Relaxed structures: NbSiSb

Films of NbSiSb with (101) faces were cut to different thicknesses. Each has the bulk's composition, and bare surfaces. The in-plane lattice was held at the bulk's, and all atoms relaxed.

The (101) surface of NbSiSb (P4/nmm), 6.6 Å film, relaxed in r2SCAN:
12
Lattice="8.9931 0 0 0 3.6541 0 0 0 18.7419" pbc="T T F"
Sb 3.009 1.827 6.438
Si 8.207 1.827 7.02
Nb 1.06 0 7.73
Nb 5.714 1.827 7.783
Si 7.506 0 8.531
Sb 3.84 0 8.835
Sb 1.446 1.827 9.907
Si 6.773 1.827 10.211
Nb 8.565 0 10.959
Nb 4.226 1.827 11.011
Si 6.072 0 11.722
Sb 2.277 0 12.304

The (101) surface of NbSiSb (P4/nmm), 6.6 Å film, relaxed in PBEsol:
12
Lattice="8.931 0 0 0 3.6265 0 0 0 18.7419" pbc="T T F"
Sb 2.99 1.813 6.475
Si 8.162 1.813 7.031
Nb 1.051 0 7.744
Nb 5.666 1.813 7.773
Si 7.447 0 8.544
Sb 3.821 0 8.847
Sb 1.428 1.813 9.895
Si 6.734 1.813 10.198
Nb 8.515 0 10.969
Nb 4.199 1.813 10.998
Si 6.018 0 11.711
Sb 2.26 0 12.267

The (101) surface of NbSiSb (P4/nmm), 9.9 Å film, relaxed in r2SCAN:
18
Lattice="8.9931 0 0 0 3.6541 0 0 0 22.056" pbc="T T F"
Sb 2.999 1.827 6.389
Si 8.182 1.827 7.004
Nb 1.042 0 7.701
Nb 5.713 1.827 7.817
Si 7.49 0 8.545
Sb 3.815 0 8.797
Sb 1.393 1.827 9.819
Si 6.771 1.827 10.216
Nb 8.561 0 11.047
Nb 4.235 1.827 11.009
Si 6.025 0 11.84
Sb 2.41 0 12.237
Sb 8.981 1.827 13.259
Si 5.306 1.827 13.511
Nb 7.083 0 14.239
Nb 2.761 1.827 14.355
Si 4.614 0 15.052
Sb 0.804 0 15.667

The (101) surface of NbSiSb (P4/nmm), 9.9 Å film, relaxed in PBEsol:
18
Lattice="8.931 0 0 0 3.6265 0 0 0 22.056" pbc="T T F"
Sb 2.976 1.813 6.438
Si 8.136 1.813 7.021
Nb 1.035 0 7.728
Nb 5.662 1.813 7.816
Si 7.434 0 8.56
Sb 3.795 0 8.824
Sb 1.381 1.813 9.829
Si 6.724 1.813 10.213
Nb 8.504 0 11.044
Nb 4.204 1.813 11.012
Si 5.984 0 11.843
Sb 2.396 0 12.227
Sb 8.913 1.813 13.232
Si 5.274 1.813 13.496
Nb 7.046 0 14.24
Nb 2.742 1.813 14.328
Si 4.571 0 15.035
Sb 0.801 0 15.618

The (101) surface of NbSiSb (P4/nmm), 13.3 Å film, relaxed in r2SCAN:
24
Lattice="8.9931 0 0 0 3.6541 0 0 0 25.3701" pbc="T T F"
Sb 3.002 1.827 6.38
Si 8.183 1.827 6.985
Nb 1.048 0 7.689
Nb 5.712 1.827 7.805
Si 7.487 0 8.527
Sb 3.827 0 8.799
Sb 1.391 1.827 9.794
Si 6.759 1.827 10.2
Nb 8.556 0 11.02
Nb 4.233 1.827 11.038
Si 6.021 0 11.852
Sb 2.392 0 12.209
Sb 8.921 1.827 13.161
Si 5.293 1.827 13.518
Nb 7.08 0 14.332
Nb 2.757 1.827 14.35
Si 4.555 0 15.17
Sb 0.929 0 15.576
Sb 7.486 1.827 16.571
Si 3.826 1.827 16.843
Nb 5.602 0 17.566
Nb 1.272 1.827 17.681
Si 3.13 0 18.385
Sb 8.312 0 18.99

The (101) surface of NbSiSb (P4/nmm), 13.3 Å film, relaxed in PBEsol:
24
Lattice="8.931 0 0 0 3.6265 0 0 0 25.3701" pbc="T T F"
Sb 2.974 1.813 6.444
Si 8.137 1.813 7.014
Nb 1.037 0 7.73
Nb 5.659 1.813 7.816
Si 7.428 0 8.552
Sb 3.805 0 8.839
Sb 1.378 1.813 9.818
Si 6.711 1.813 10.207
Nb 8.498 0 11.031
Nb 4.199 1.813 11.05
Si 5.978 0 11.858
Sb 2.376 0 12.214
Sb 8.859 1.813 13.156
Si 5.257 1.813 13.512
Nb 7.036 0 14.32
Nb 2.738 1.813 14.339
Si 4.524 0 15.163
Sb 0.926 0 15.552
Sb 7.431 1.813 16.531
Si 3.807 1.813 16.818
Nb 5.577 0 17.554
Nb 1.268 1.813 17.64
Si 3.099 0 18.356
Sb 8.261 0 18.926
